Relaxed crystal structures

Rb5CuSb2 (R-3m), relaxed in r2SCAN+rVV10:
{"group": "R-3m", "cell": {"a": 6.144, "c": 28.619}, "sites": [["Cu", "3a", 0, 0, 0], ["Sb", "6c", 0, 0, 0.0866], ["Rb", "6c", 0, 0, 0.3603], ["Rb", "6c", 0, 0, 0.2162], ["Rb", "3b", 0, 0, 0.5]]}

Rb3Na2CuSb2 (R-3m), relaxed in r2SCAN+rVV10:
{"group": "R-3m", "cell": {"a": 5.761, "c": 27.076}, "sites": [["Cu", "3a", 0, 0, 0], ["Sb", "6c", 0, 0, 0.0919], ["Rb", "6c", 0, 0, 0.3606], ["Na", "6c", 0, 0, 0.2142], ["Rb", "3b", 0, 0, 0.5]]}

Rb3Li2CuSb2 (R-3m), relaxed in r2SCAN+rVV10:
{"group": "R-3m", "cell": {"a": 5.647, "c": 26.09}, "sites": [["Cu", "3a", 0, 0, 0], ["Sb", "6c", 0, 0, 0.0951], ["Rb", "6c", 0, 0, 0.3599], ["Li", "6c", 0, 0, 0.2085], ["Rb", "3b", 0, 0, 0.5]]}

Rb6Na4Cu2BiSb3 (R-3m), relaxed in r2SCAN+rVV10:
{"group": "R-3m", "cell": {"a": 11.559, "c": 27.207}, "sites": [["Cu", "3a", 0, 0, 0], ["Cu", "9e", 0.5, 0, 0], ["Bi", "6c", 0, 0, 0.0937], ["Sb", "18h", 0.4998, 0.5002, 0.0915], ["Rb", "6c", 0, 0, 0.3609], ["Rb", "18h", 0.4997, 0.5003, 0.3604], ["Na", "6c", 0, 0, 0.2162], ["Na", "18h", 0.4985, 0.5015, 0.2139], ["Rb", "3b", 0, 0, 0.5], ["Rb", "9d", 0.5, 0, 0.5]]}

Fr3K2CuSb2 (R-3m), relaxed in r2SCAN+rVV10:
{"group": "R-3m", "cell": {"a": 6.274, "c": 28.513}, "sites": [["Cu", "3a", 0, 0, 0], ["Sb", "6c", 0, 0, 0.088], ["Fr", "6c", 0, 0, 0.3586], ["K", "6c", 0, 0, 0.2143], ["Fr", "3b", 0, 0, 0.5]]}
